Relaxed structures from a DFT study of a Si dangling bond (backed by three O) near the interface of nitrided SiO2 on Si0.75Ge0.25(110) strained to Si

They can include metastable forms and reference structures, such as a clean host or a free molecule. Learned potentials proposed many of the starting structures, and made any amorphous part.

A periodic cell (Ge24H3N8O68Si131, charge -1), relaxed in HSE06:
234
Lattice="10.8886 0 0 0 11.5491 0 -0.7137 -0.4219 31.6983" pbc="T T T"
Si 1.355 7.781 0.501
Si 2.521 5.648 0.672
Si 7.755 1.771 0.865
Si 7.964 5.511 0.928
Si 6.697 7.492 0.914
Si 2.817 9.545 0.884
Si 6.545 11.338 0.929
Si 7.965 9.454 1.035
Si 1.247 11.352 1.002
Si 2.343 1.894 1.074
Si 1.069 3.865 1.107
Si 6.516 3.697 1.159
Ge 10.803 7.611 2.608
Si 9.309 1.785 2.714
Si 3.774 5.728 2.74
Si 9.32 5.701 2.831
Si 3.788 1.749 2.932
Ge 5.309 7.538 2.869
Si 3.959 9.502 2.899
Si 9.352 9.516 2.906
Si 5.225 11.431 2.879
Si 10.716 11.425 2.895
Ge 5.099 3.752 3.013
Si 10.593 3.759 2.957
Si 7.949 1.812 4.679
Si 2.497 5.681 4.722
Si 1.13 7.571 4.724
Si 1.144 3.763 4.805
Si 6.628 3.758 4.841
Si 7.988 5.688 4.787
Ge 2.517 9.499 4.805
Si 6.586 11.464 4.79
Ge 2.469 1.789 4.887
Si 6.605 7.556 4.861
Ge 7.971 9.508 4.85
Si 1.091 11.413 4.858
Ge 9.281 1.792 6.687
Si 3.887 5.663 6.658
Si 9.325 5.703 6.716
Si 10.684 7.605 6.693
Ge 3.913 1.82 6.835
Si 5.288 3.771 6.762
Ge 10.701 3.765 6.771
Si 5.235 7.587 6.761
Si 3.901 9.513 6.766
Si 9.316 9.499 6.815
Si 5.283 11.415 6.762
Si 10.659 11.4 6.771
Ge 2.525 5.671 8.639
Si 1.141 7.618 8.641
Ge 1.153 -0.113 8.717
Si 7.945 1.805 8.682
Si 1.158 3.719 8.734
Si 6.599 3.724 8.692
Ge 7.959 5.681 8.674
Si 6.567 7.618 8.707
Si 2.544 9.493 8.688
Si 7.964 9.51 8.736
Si 6.613 11.427 8.704
Si 2.524 1.833 8.774
Si 9.306 1.803 10.614
Si -0.185 3.692 10.649
Ge 5.231 3.746 10.645
Si 3.882 5.705 10.6
Si -0.166 7.645 10.617
Si 5.236 7.604 10.641
Si 3.845 9.479 10.646
Si -0.22 -0.11 10.674
Ge 5.225 -0.122 10.675
Si 3.835 1.816 10.708
Ge 9.371 5.676 10.659
Si 9.323 9.521 10.659
Si 7.945 1.804 12.536
Ge 2.487 5.685 12.532
Si 1.17 -0.117 12.577
Si 1.146 3.699 12.579
Si 6.598 3.702 12.592
Ge 7.94 5.676 12.639
Si 1.12 7.645 12.589
Si 6.55 7.61 12.585
Si 2.529 9.524 12.592
Ge 7.966 9.521 12.641
Si 6.584 -0.083 12.659
Si 2.526 1.793 12.66
Ge -0.173 -0.141 14.548
Ge 9.283 1.813 14.504
Si 5.234 3.677 14.487
Si -0.236 3.757 14.466
Ge 3.93 5.666 14.495
Si -0.219 7.609 14.536
Si 5.26 7.658 14.53
Si 3.899 9.569 14.517
Si 5.291 -0.107 14.645
Si 3.865 1.774 14.621
Si 9.34 5.681 14.572
Si 9.312 9.502 14.626
Si 1.105 3.738 16.353
Si 6.532 3.705 16.406
Si 2.493 5.607 16.373
Ge 1.272 7.635 16.408
Si 6.665 7.678 16.417
Si 2.425 1.829 16.512
Ge 7.924 1.797 16.53
Ge 7.911 5.656 16.506
Si 2.585 9.61 16.45
Si 1.109 -0.118 16.558
Si 8.074 9.531 16.633
Si 6.58 -0.19 16.672
Si 3.917 5.653 18.182
Si 5.214 7.576 18.207
Si 5.207 3.729 18.31
Si -0.158 3.796 18.301
Si 9.443 5.726 18.32
Si 9.345 1.89 18.436
Si -0.01 7.532 18.382
Si -0.248 -0.05 18.53
Si 3.741 1.796 18.45
Si 3.798 9.394 18.452
Si 5.066 -0.093 18.557
Si 9.476 9.407 18.603
O 0.95 3.989 19.512
O 6.328 4.022 19.51
H 8.485 1.943 19.648
O 3.192 5.868 19.637
O 2.733 8.918 19.623
O 5.949 7.463 19.663
O 0.72 0.257 19.817
O 9.065 5.958 19.922
N 0.652 7.116 19.974
O 8.611 9.082 19.962
O 5.619 0.42 20.071
N 3.157 1.421 20.1
Si 1.858 8.091 20.742
Si 1.658 1.072 20.847
Si 4.614 1.308 21.044
Si 10.28 6.368 20.965
Si 1.042 3.947 21.146
Si 5.997 4.058 21.111
Si 3.445 5.709 21.237
O 4.938 2.868 21.295
Si 5.917 7.157 21.251
O 0.901 2.368 21.477
N 5.188 5.569 21.511
Si 8.535 8.501 21.492
O 2.516 4.447 21.643
O 1.122 9.271 21.58
O 7.425 7.357 21.699
N -0.216 4.918 21.807
O 7.321 3.569 21.903
N 2.829 7.19 21.892
O 9.841 7.631 21.886
O 2 0.138 22.102
O 5.132 8.324 22.052
O 8.281 9.814 22.366
O 4.678 0.686 22.521
O 8.239 0.941 22.553
Si 1.716 10.241 22.722
Si 7.814 2.467 23.018
Si 3.819 8.15 22.987
O 3.092 9.57 23.235
Si 8.046 11.059 23.345
Si 9.984 4.573 23.396
O 9.197 3.127 23.538
O 8.987 5.723 23.837
Si 5.521 0.791 23.905
O 6.477 2.137 23.942
O 0.673 10.428 23.901
O 6.54 11.078 23.949
O 0.482 4.492 24.261
O 4.241 7.603 24.438
O 9.067 10.87 24.569
O 6.77 6.894 24.715
O 4.421 0.694 25.1
Si -0.335 10.604 25.123
Si 8.096 5.953 25.32
Si 5.375 7 25.465
Si 0.927 5.191 25.638
O 0.806 6.819 25.638
O 9.034 7.294 25.839
O 4.771 5.574 25.885
O 0.054 0.391 25.962
O 2.387 4.618 26.056
O -0.194 9.298 26.06
Si -0.416 7.7 26.332
Si 4.155 -0.045 26.517
O 5.019 10.168 26.536
O -0.201 4.733 26.701
Si 3.823 4.725 26.822
O 5.505 7.758 26.92
O 2.637 11.057 26.928
O 4.656 3.347 27.063
Si -0.427 0.786 27.449
O 8.976 0.144 27.606
Si 5.628 9.177 27.642
O 4.71 0.867 27.716
O -0.442 2.358 27.731
O -0.281 7.473 27.948
O 7.15 9.661 27.9
Si -0.18 3.913 28.058
Si 4.851 2.344 28.309
O 3.55 5.348 28.305
Si 1.912 10.722 28.35
O 0.624 0.124 28.5
O 1.519 9.181 28.63
Si 8.208 10.658 28.574
O 1.266 4.13 28.736
O 9.629 4.531 29.095
O 4.812 9.232 29.082
O 6.198 2.301 29.209
Si 0.689 7.877 29.151
O 3.65 2.732 29.302
Si 2.307 5.211 29.333
O 9.349 9.747 29.259
O 1.727 6.697 29.487
O 2.963 11.057 29.558
O 7.447 0.004 29.689
O 8.599 2.396 30.02
Si 7.259 1.533 30.181
Si 4.006 10.016 30.257
Si 9.137 3.846 30.458
H 2.687 0.994 30.72
N -0.093 8.04 30.708
Si 3.428 3.114 30.847
Si 9.685 9.349 30.775
N 2.651 4.66 30.933
O 8.089 4.813 31.225
O 4.983 10.887 31.206
O 3.139 9.082 31.274
N 2.611 1.744 31.402
O -0.523 3.513 31.431
H 5.087 7.116 31.425
O 4.864 3.345 31.528
O 8.304 8.935 31.48
O -0.564 10.663 31.491

A periodic cell (Ge48H7N16O136Si262, charge +1), relaxed in HSE06:
469
Lattice="10.8886 11.5491 0 -10.8886 11.5491 0 -0.7137 -0.4219 31.6983" pbc="T T T"
Si 1.352 7.781 0.531
Si 1.335 19.327 0.526
Si 2.517 5.648 0.696
Si 2.506 17.195 0.686
Si -2.928 5.519 0.938
Si -4.195 7.496 0.916
Si 6.692 7.495 0.918
Si -8.084 9.54 0.89
Si 2.812 9.548 0.896
Si -4.347 11.331 0.938
Si 6.543 11.342 0.942
Si -3.143 13.317 0.875
Si 7.747 13.327 0.874
Si -2.932 17.063 0.934
Si -2.922 9.453 1.039
Si 7.958 9.458 1.041
Si -9.645 11.355 1.004
Si 1.244 11.355 1.008
Si 1.065 3.861 1.108
Si -8.547 13.441 1.082
Si 2.341 13.441 1.084
Si 1.06 15.406 1.105
Si -4.38 15.247 1.155
Si 6.506 15.257 1.154
Ge -0.093 7.61 2.624
Ge -0.101 19.157 2.624
Si -1.582 1.786 2.72
Si -1.583 13.328 2.721
Si 3.775 17.274 2.742
Si -1.572 5.699 2.838
Si 3.778 5.724 2.751
Si -1.576 17.244 2.835
Ge -5.583 7.538 2.87
Ge 5.307 7.538 2.874
Si -6.935 9.497 2.901
Si -1.539 9.515 2.91
Si 3.96 9.501 2.905
Si -5.67 11.427 2.883
Si -0.175 11.423 2.898
Si 5.22 11.434 2.886
Si 10.712 11.425 2.894
Si -7.104 13.293 2.937
Si 3.783 13.297 2.941
Si -1.541 21.067 2.908
Si -0.299 3.759 2.958
Ge -5.792 15.294 3.012
Si -0.304 15.304 2.955
Ge 5.096 15.297 3.012
Si 2.496 5.676 4.729
Si 1.134 7.568 4.732
Si -2.945 13.356 4.684
Si 7.945 13.36 4.684
Si 2.494 17.225 4.722
Si 1.131 19.117 4.73
Si 1.143 3.759 4.806
Si -2.905 5.685 4.791
Ge -8.376 9.497 4.808
Ge 2.516 9.498 4.81
Si -4.305 11.459 4.793
Si 6.586 11.463 4.794
Si -4.264 15.302 4.841
Si 1.14 15.308 4.803
Si 6.625 15.305 4.841
Si -2.906 17.232 4.79
Si -4.286 7.554 4.862
Si 6.604 7.554 4.864
Ge -2.92 9.505 4.853
Ge 7.968 9.507 4.854
Si -9.801 11.411 4.858
Si 1.089 11.41 4.861
Ge -8.423 13.334 4.891
Ge 2.464 13.335 4.893
Ge -1.607 1.787 6.689
Si -1.565 5.697 6.718
Si 3.888 5.657 6.663
Si -0.206 7.599 6.696
Ge -1.608 13.334 6.688
Si -1.566 17.245 6.717
Si 3.886 17.206 6.658
Si -0.208 19.148 6.695
Ge -0.19 3.76 6.771
Si -5.656 7.582 6.761
Si 5.234 7.582 6.764
Si -6.989 9.508 6.767
Si -1.573 9.493 6.816
Si 3.902 9.509 6.769
Si -5.608 11.409 6.763
Si -0.231 11.394 6.774
Si 5.281 11.411 6.764
Si 10.658 11.395 6.772
Ge -6.976 13.363 6.837
Ge 3.913 13.364 6.838
Si -5.603 15.314 6.763
Ge -0.191 15.308 6.768
Si 5.285 15.315 6.762
Si -1.572 21.044 6.816
Ge 2.525 5.665 8.642
Si 1.143 7.612 8.642
Ge 2.523 17.214 8.638
Si 1.141 19.161 8.641
Si 1.16 3.714 8.733
Ge -2.931 5.675 8.675
Si -4.322 7.612 8.706
Si 6.568 7.612 8.709
Si -8.347 9.487 8.688
Si -2.926 9.502 8.735
Si 2.544 9.487 8.69
Si 7.963 9.503 8.736
Ge -9.734 11.429 8.716
Si -4.274 11.42 8.704
Ge 1.155 11.429 8.717
Si 6.615 11.422 8.705
Si -2.944 13.347 8.682
Si 7.945 13.349 8.682
Si -4.288 15.267 8.69
Si 1.159 15.262 8.73
Si 6.6 15.268 8.69
Ge -2.932 17.224 8.675
Si -8.365 13.375 8.774
Si 2.523 13.375 8.775
Si -1.579 1.796 10.612
Si -0.184 3.686 10.647
Si 3.887 5.696 10.6
Si -5.652 7.595 10.64
Si -0.165 7.636 10.617
Si 5.238 7.595 10.644
Si -7.043 9.471 10.646
Si 3.847 9.471 10.647
Si -1.58 13.343 10.612
Si -0.185 15.233 10.644
Ge -5.655 15.286 10.643
Ge 5.232 15.287 10.642
Si 3.885 17.245 10.597
Si -0.166 19.185 10.616
Si -0.22 -0.118 10.671
Ge -1.515 5.668 10.657
Si -1.564 9.512 10.657
Ge -5.663 11.417 10.674
Si -0.219 11.429 10.672
Ge 5.226 11.418 10.675
Si -7.05 13.357 10.705
Si 3.838 13.357 10.706
Ge -1.515 17.217 10.656
Si -1.564 21.062 10.658
Ge 2.49 5.676 12.53
Si -2.941 13.342 12.532
Si 7.949 13.346 12.533
Ge 2.488 17.225 12.526
Si 1.15 3.691 12.576
Ge -2.946 5.667 12.636
Si -4.334 7.601 12.582
Si 1.125 7.636 12.586
Si 6.556 7.602 12.586
Si -8.359 9.516 12.592
Ge -2.92 9.512 12.639
Si 2.531 9.515 12.593
Ge 7.968 9.514 12.64
Si -9.715 11.424 12.572
Si 1.174 11.423 12.574
Si -4.286 15.241 12.588
Si 1.15 15.239 12.571
Si 6.601 15.243 12.587
Ge -2.946 17.215 12.635
Si 1.124 19.186 12.585
Si -4.301 11.455 12.655
Si 6.589 11.458 12.656
Si -8.361 13.334 12.654
Si 2.527 13.333 12.655
Ge -1.599 1.805 14.5
Si -0.228 3.749 14.465
Ge 3.937 5.656 14.49
Si -5.626 7.647 14.525
Si -0.215 7.597 14.533
Si 5.264 7.647 14.531
Si -6.986 9.558 14.516
Si 3.906 9.559 14.517
Ge -11.058 11.4 14.542
Ge -0.167 11.394 14.545
Ge -1.599 13.347 14.498
Si -5.651 15.216 14.482
Si 5.235 15.216 14.481
Si -0.232 15.293 14.457
Ge 3.934 17.205 14.486
Si -0.216 19.147 14.532
Si -1.545 5.67 14.57
Si -1.571 9.491 14.623
Si -5.595 11.431 14.639
Si 5.294 11.434 14.639
Si -7.018 13.312 14.612
Si 3.868 13.313 14.614
Si -1.542 17.218 14.566
Si -1.57 21.043 14.623
Si 1.12 3.729 16.349
Si 1.113 15.275 16.339
Si 2.51 5.601 16.374
Ge 1.282 7.621 16.401
Si -4.222 7.668 16.413
Si 6.672 7.667 16.42
Si -4.346 15.241 16.396
Si 6.535 15.243 16.398
Si 2.502 17.145 16.367
Ge 1.281 19.169 16.4
Ge -2.978 5.646 16.5
Si -8.301 9.599 16.452
Si 2.595 9.596 16.454
Ge -2.957 13.333 16.523
Ge 7.93 13.339 16.524
Si -8.456 13.366 16.502
Si 2.428 13.364 16.505
Ge -2.975 17.195 16.497
Si -2.812 9.519 16.629
Si 8.075 9.523 16.63
Si -9.775 11.421 16.551
Si 1.117 11.416 16.556
Si -4.303 11.348 16.666
Si 6.586 11.353 16.666
Si 3.937 5.649 18.183
Si -5.671 7.57 18.202
Si 5.239 7.572 18.222
Si 3.922 17.195 18.177
Si -0.151 3.78 18.288
Si -1.444 5.706 18.308
Si -5.67 15.27 18.296
Si -0.159 15.327 18.277
Si 5.209 15.267 18.298
Si -1.449 17.257 18.312
Si -1.54 1.878 18.431
Si -0.006 7.514 18.366
Si -7.133 13.339 18.432
Si 3.748 13.334 18.439
Si -1.538 13.419 18.43
Si -0.01 19.064 18.367
Si -0.241 -0.059 18.52
Si -7.089 9.389 18.453
Si 3.811 9.386 18.455
Si -5.812 11.446 18.548
Si 5.078 11.448 18.548
Si -0.239 11.481 18.525
Si -1.406 9.39 18.592
Si -1.401 20.945 18.588
O 0.952 3.983 19.514
O 0.958 15.531 19.495
O 6.328 15.55 19.511
O -4.553 15.559 19.516
O 3.212 5.855 19.648
O -8.149 8.917 19.647
O 2.756 8.908 19.647
O 3.192 17.413 19.64
H -2.387 1.935 19.654
O -4.931 7.46 19.665
O 5.989 7.474 19.693
H -2.385 13.483 19.652
O -10.163 11.789 19.817
O 0.724 11.781 19.827
O -1.814 5.93 19.923
O -1.824 17.489 19.935
N 0.658 7.102 19.975
O -2.259 9.051 19.967
N 0.644 18.662 19.988
O -2.246 20.593 19.98
O -5.262 11.958 20.072
O 5.632 11.958 20.071
N -7.722 12.982 20.092
N 3.165 12.965 20.103
Si 1.86 8.078 20.735
Si 1.863 19.631 20.744
Si -9.216 12.611 20.825
Si 1.671 12.595 20.838
Si -0.596 6.347 20.948
Si -0.594 17.893 20.944
Si -6.271 12.843 21.033
Si 4.624 12.841 21.036
Si 1.057 3.922 21.134
Si 1.078 15.462 21.107
Si -4.889 15.59 21.104
Si 5.999 15.589 21.102
Si 3.45 5.691 21.238
Si -4.964 7.14 21.24
Si 3.455 17.248 21.229
Si 5.921 7.142 21.261
O -5.926 14.396 21.329
O 4.956 14.396 21.328
O 0.911 2.349 21.484
N -5.694 5.554 21.516
Si -2.342 8.466 21.481
O 0.911 13.898 21.479
N -5.688 17.105 21.534
Si -2.334 20.023 21.485
O 1.125 9.244 21.596
O 2.52 15.988 21.648
O 1.113 20.788 21.612
O 2.519 4.435 21.657
O -3.46 7.327 21.72
N -0.209 4.894 21.812
N -0.206 16.425 21.797
O -3.465 18.892 21.794
O -3.555 3.568 21.907
N 2.833 7.173 21.901
O -1.05 7.581 21.908
O -3.555 15.126 21.924
N 2.831 18.723 21.901
O -1.068 19.097 21.951
O -5.739 8.302 22.07
O 5.152 8.298 22.106
O -8.851 11.669 22.073
O 2.013 11.671 22.106
O -2.594 9.765 22.384
O 8.322 9.75 22.426
O -6.21 12.213 22.514
O 4.693 12.203 22.514
O -2.654 12.457 22.523
O 8.259 12.465 22.526
Si -9.149 10.24 22.707
Si 1.716 10.229 22.722
Si -3.072 2.439 22.988
Si -7.065 8.137 22.977
Si 3.801 8.139 22.978
Si -3.097 13.964 22.985
O -7.791 9.552 23.25
O 3.086 9.551 23.263
Si -2.844 11.026 23.33
Si 8.067 11.05 23.336
Si -0.84 15.986 23.327
Si -0.869 4.513 23.372
O -1.701 3.108 23.555
O -1.713 14.637 23.559
O -1.94 17.137 23.82
O -1.895 5.657 23.866
O 0.674 10.421 23.902
O -10.188 10.478 23.89
O -4.348 11.05 23.937
O 6.562 11.053 23.942
Si -5.377 12.304 23.896
Si 5.53 12.313 23.893
O -4.406 13.655 23.942
O 6.5 13.655 23.935
O 0.483 4.471 24.277
O 0.45 16.032 24.289
O -6.638 7.588 24.442
O 4.24 7.587 24.454
O -1.825 10.874 24.562
O 9.086 10.88 24.572
O -4.134 6.829 24.745
Si -2.636 18.16 24.739
O -4.172 18.343 24.739
Si -0.337 10.614 25.114
O -6.466 12.214 25.098
O 4.438 12.223 25.094
Si -0.297 22.236 25.102
Si -2.723 6.146 25.174
Si -5.555 6.992 25.494
Si 5.269 7.006 25.538
O 0.794 6.81 25.622
O 0.78 18.369 25.598
Si 0.924 5.178 25.652
Si 0.91 16.727 25.668
O -1.808 18.968 25.771
O -6.109 5.55 25.909
O 4.816 5.544 25.942
O -1.838 7.28 25.903
O 0.071 0.452 25.961
O -0.214 9.292 26.042
O 0.052 11.94 25.96
O -0.15 20.897 26.026
O 2.399 4.64 26.06
H -3.001 5.012 26.063
O 2.371 16.185 26.065
Si -0.366 7.714 26.368
Si -0.292 19.338 26.353
O -5.877 10.14 26.539
O 4.984 10.139 26.531
Si -6.743 11.477 26.515
Si 4.146 11.5 26.514
O -0.234 4.737 26.694
O -0.27 16.324 26.7
Si 3.815 16.254 26.848
Si 3.816 4.689 26.864
O -5.341 7.749 26.92
O 5.593 7.777 26.915
O -8.263 11.024 26.912
O 2.625 11.072 26.92
O -6.226 14.872 27.07
O 4.643 14.876 27.064
Si -0.432 12.34 27.448
Si -0.411 0.812 27.465
O -1.909 11.686 27.604
O 8.998 11.702 27.595
O -0.425 2.382 27.746
Si -5.252 9.178 27.662
Si 5.637 9.217 27.668
O -6.204 12.395 27.714
O 4.722 12.402 27.708
O -0.471 13.927 27.669
O -3.727 9.656 27.895
O 7.165 9.694 27.869
O -0.322 19.046 27.928
O -0.254 7.465 27.961
Si -0.177 3.937 28.079
Si -0.202 15.462 28.061
O 3.573 5.35 28.321
Si -8.975 10.711 28.35
Si -6.052 13.861 28.329
Si 4.84 13.874 28.325
O 3.541 16.894 28.311
Si 1.911 10.747 28.356
O -10.25 11.679 28.495
O 0.634 11.717 28.501
O -9.408 9.169 28.591
O 1.495 9.208 28.612
Si -2.672 10.654 28.587
Si 8.222 10.685 28.581
O 1.278 4.188 28.706
O 1.26 15.679 28.681
O -1.268 4.551 29.095
O -6.075 9.206 29.084
O 4.821 9.228 29.086
O -1.285 16.08 29.085
Si 0.704 7.898 29.183
O -4.696 13.823 29.204
O 6.19 13.851 29.208
Si 0.661 19.434 29.174
O -1.539 21.297 29.25
O -1.526 9.738 29.254
O -7.257 14.281 29.297
O 3.631 14.275 29.298
Si 2.288 16.749 29.337
Si 2.322 5.237 29.361
O 1.681 18.229 29.425
O 1.774 6.737 29.475
O -7.92 11.025 29.547
O 2.981 11.06 29.545
O -3.438 11.546 29.69
O 7.45 11.572 29.677
O -2.3 2.417 30.001
O -2.3 13.948 29.999
Si -3.632 13.072 30.201
Si 7.255 13.097 30.2
Si -6.883 9.991 30.271
Si 4.005 10.018 30.273
Si -1.753 3.857 30.471
Si -1.762 15.389 30.469
N -0.09 8.039 30.717
H -8.197 12.538 30.729
H 2.696 12.539 30.733
N -0.117 19.586 30.708
Si -1.202 9.351 30.783
Si -1.216 20.91 30.782
N 2.646 4.662 30.94
Si -7.467 14.661 30.854
Si 3.419 14.662 30.853
N 2.62 16.203 30.923
O -2.798 4.823 31.229
O -5.908 10.866 31.206
O 4.991 10.884 31.204
O -2.805 16.361 31.222
O -7.772 9.058 31.261
O 3.122 9.085 31.264
O -0.509 3.512 31.412
H -5.797 7.117 31.42
H 5.087 7.119 31.423
N -8.284 13.293 31.401
N 2.612 13.292 31.409
O -0.511 15.058 31.405
O -2.591 8.944 31.47
O -0.557 10.668 31.481
O -6.019 14.891 31.508
O 4.859 14.917 31.513
O -2.607 20.507 31.464
O -0.559 22.219 31.477
